Relaxed point defects in HfY5Al3Si6 (Imm2)

Each is one defect in a periodic cell, named by the atoms that it adds and removes. Nearby atoms may have rearranged, and its site needn't be the most stable one. Unless it was free, the lattice is the bulk crystal's, which may come from another functional.

One Y vacancy (Al12Hf4Si24Y19), relaxed in r2SCAN:
59
Lattice="0 5.7191 8.5525 0 0 -17.105 -12.0553 0 0" pbc="T T T"
Y -6.007 0 -14.681
Y -2.049 0 -14.699
Si -12.047 1.233 -13.055
Si -7.956 1.193 -12.846
Si -4.062 1.194 -12.832
Y -10.064 0 -11.186
Hf -6.025 0 -11.054
Y -1.966 0 -11.108
Y -12.044 2.858 -10.433
Y -8.064 2.867 -10.416
Y -4.006 2.86 -10.41
Al -8.056 0 -8.666
Al -4.016 0 -8.665
Si -6.04 1.645 -8.68
Si -6.041 4.1 -8.679
Al -12.04 0 -8.613
Si -10.091 1.674 -8.588
Si -1.954 1.668 -8.575
Si -1.949 4.055 -8.566
Si -10.102 4.072 -8.519
Hf 0 2.848 -6.807
Y -8.039 2.9 -6.805
Y -4.04 2.857 -6.817
Y -10.031 0 -6.151
Y -6.033 0 -6.141
Y -2.025 0 -6.146
Si -12.047 4.486 -4.503
Si -12.051 1.219 -4.42
Al -10.042 2.868 -4.398
Al -2.009 2.874 -4.372
Si -7.998 1.189 -4.296
Si -4.064 1.191 -4.289
Al -6.029 2.863 -4.317
Si -7.956 4.526 -4.294
Si -4.062 4.525 -4.279
Y -10.073 0 -2.548
Hf -6.022 0 -2.519
Y -1.995 0 -2.54
Y -12.044 2.861 -1.881
Y -8.064 2.852 -1.863
Y -4.006 2.859 -1.858
Al -8.064 0 -0.148
Al -4.013 0 -0.105
Si -6.041 1.619 -0.127
Si -6.04 4.074 -0.128
Al -12.039 0 -0.046
Si -10.102 1.647 0.034
Si -1.949 1.664 -0.014
Si -10.091 4.045 -0.035
Si -1.954 4.052 -0.023
Y -8.039 2.819 1.748
Y -4.04 2.862 1.735
Hf 0 2.871 1.745
Si -12.051 4.5 4.132
Al -2.009 2.845 4.18
Al -10.042 2.851 4.155
Al -6.029 2.856 4.236
Si -7.998 4.531 4.257
Si -4.064 4.528 4.263

One Hf vacancy (Al12Hf3Si24Y20), relaxed in r2SCAN:
59
Lattice="0 5.7191 8.5525 0 0 -17.105 -12.0553 0 0" pbc="T T T"
Y -10.044 0.026 -14.693
Y -6.028 0.005 -14.702
Y -2.011 0.026 -14.693
Si -8 1.207 -12.855
Si -4.056 1.207 -12.855
Si 0 1.213 -12.922
Y -10.058 0.006 -11.091
Hf -6.028 0.008 -11.09
Y -1.998 0.006 -11.091
Y -8.034 2.86 -10.411
Y -4.021 2.86 -10.411
Y 0 2.86 -10.386
Si -6.028 1.635 -8.687
Si -6.028 4.084 -8.687
Si -10.097 1.671 -8.558
Si -1.958 1.671 -8.558
Si -10.097 4.048 -8.558
Si -1.958 4.048 -8.558
Y -8.019 2.86 -6.814
Y -4.037 2.86 -6.814
Hf 0 2.86 -6.793
Si 0 1.231 -4.389
Al -10.049 2.86 -4.379
Al -2.006 2.86 -4.379
Si 0 4.488 -4.389
Si -7.995 1.176 -4.304
Si -4.06 1.176 -4.304
Al -6.028 2.86 -4.347
Si -7.995 4.543 -4.304
Si -4.06 4.543 -4.304
Y -8.033 2.86 -1.9
Y -4.023 2.86 -1.9
Y 0 2.86 -1.801
Si -6.028 1.63 -0.162
Si -6.028 4.089 -0.162
Al -8.032 0.013 -0.123
Al -4.023 0.013 -0.123
Al 0 0.014 -0.073
Al -8.032 5.706 -0.123
Al -4.023 5.706 -0.123
Al 0 5.705 -0.073
Si -10.021 1.65 -0.039
Si -2.034 1.65 -0.039
Si -10.021 4.07 -0.039
Si -2.034 4.07 -0.039
Y -7.988 2.86 1.724
Y -4.067 2.86 1.724
Y -10.044 5.693 2.412
Y -6.028 5.714 2.403
Y -2.011 5.693 2.412
Al -10.048 2.86 4.244
Al -6.028 2.86 4.235
Al -2.007 2.86 4.244
Si 0 4.506 4.183
Si -8 4.512 4.25
Si -4.056 4.512 4.25
Y -10.058 5.713 6.014
Hf -6.028 5.711 6.015
Y -1.998 5.713 6.014

One Al vacancy (Al11Hf4Si24Y20), relaxed in r2SCAN:
59
Lattice="0 5.7191 8.5525 0 0 -17.105 -12.0553 0 0" pbc="T T T"
Y -10.035 0 -14.678
Y -6.028 0 -14.69
Y -2.02 0 -14.678
Si 0 1.219 -12.923
Si -7.994 1.192 -12.836
Si -4.062 1.192 -12.836
Y -10.063 0 -11.067
Hf -6.028 0 -11.061
Y -1.993 0 -11.067
Y -8.058 2.859 -10.413
Y -3.997 2.859 -10.413
Y 0 2.928 -10.424
Al -8.06 0 -8.651
Al -3.996 0 -8.651
Si -6.028 1.629 -8.695
Si -6.028 4.081 -8.693
Si -10.179 1.669 -8.572
Si -1.876 1.669 -8.572
Si -10.078 4.047 -8.569
Si -1.978 4.047 -8.569
Y -8.021 2.859 -6.826
Y -4.035 2.859 -6.826
Hf 0 2.933 -6.797
Y -10.038 0 -6.183
Y -6.028 0 -6.151
Y -2.017 0 -6.183
Si 0 1.225 -4.458
Al -10.04 2.859 -4.384
Al -2.015 2.859 -4.384
Si 0 4.5 -4.37
Si -7.995 1.191 -4.302
Si -4.061 1.191 -4.302
Al -6.028 2.858 -4.329
Si -7.994 4.528 -4.283
Si -4.062 4.528 -4.283
Y -10.069 0 -2.565
Y -1.987 0 -2.565
Hf -6.028 0 -2.528
Y 0 2.791 -1.871
Y -8.058 2.86 -1.86
Y -3.997 2.86 -1.86
Al -8.043 0 -0.107
Al -4.012 0 -0.107
Si -6.028 1.638 -0.14
Si -6.028 4.09 -0.142
Al 0 0 -0.037
Si -10.078 1.672 -0.016
Si -1.978 1.672 -0.016
Si -10.179 4.05 -0.02
Si -1.876 4.05 -0.02
Y -8.021 2.86 1.726
Y -4.035 2.86 1.726
Hf 0 2.786 1.755
Si 0 4.494 4.094
Al -10.04 2.86 4.168
Al -6.028 2.861 4.224
Al -2.015 2.86 4.168
Si -7.995 4.528 4.251
Si -4.061 4.528 4.251

One Si vacancy (Al12Hf4Si23Y20), relaxed in r2SCAN:
59
Lattice="0 5.7191 8.5525 0 0 -17.105 -12.0553 0 0" pbc="T T T"
Y -6.027 0.001 -14.7
Y -2.029 0.01 -14.693
Si -12.047 1.227 -12.969
Si -7.987 1.191 -12.845
Si -4.062 1.2 -12.848
Y -1.978 0.013 -11.083
Y -8.021 2.878 -10.423
Y -4 2.868 -10.428
Y -0.015 2.867 -10.403
Si -6.016 1.65 -8.7
Si -6.024 4.092 -8.694
Si -1.965 1.693 -8.562
Si -1.981 4.069 -8.577
Si -10.135 3.922 -8.539
Y -7.989 2.869 -6.834
Y -4.041 2.867 -6.812
Hf -0.091 2.92 -6.771
Y -10.03 0.034 -6.189
Y -6.033 0.005 -6.153
Y -2.019 0.009 -6.149
Y -10.031 5.706 -6.14
Si -0.001 1.228 -4.41
Al -10.045 2.847 -4.391
Al -2.021 2.867 -4.375
Si -0.001 4.5 -4.402
Si -7.999 1.193 -4.303
Si -4.069 1.195 -4.292
Al -6.03 2.862 -4.332
Si -7.993 4.522 -4.294
Si -4.066 4.537 -4.29
Y -1.988 0.003 -2.543
Y -10.057 5.706 -2.541
Hf -6.026 5.718 -2.525
Y -12.053 2.846 -1.868
Y -8.054 2.84 -1.875
Y -4.002 2.866 -1.868
Al -4.017 0.019 -0.103
Si -6.043 1.633 -0.142
Si -6.03 4.086 -0.145
Al -8.019 5.672 -0.122
Al -4.012 5.717 -0.099
Si -10.09 1.667 -0.021
Si -1.946 1.676 -0.016
Si -10.083 4.05 -0.028
Si -1.951 4.065 -0.018
Al -12.044 5.708 -0.049
Y -8.018 2.844 1.735
Y -4.037 2.868 1.734
Hf -12.045 2.85 1.753
Si -12.041 4.497 4.118
Al -10.036 2.85 4.19
Al -6.027 2.866 4.216
Al -2.008 2.866 4.18
Si -8.001 4.529 4.239
Si -4.064 4.534 4.257
Y -10.069 5.694 6.006
Hf -6.033 5.715 6.026
Al -12.033 5.691 8.507
Al -8.07 5.688 8.458
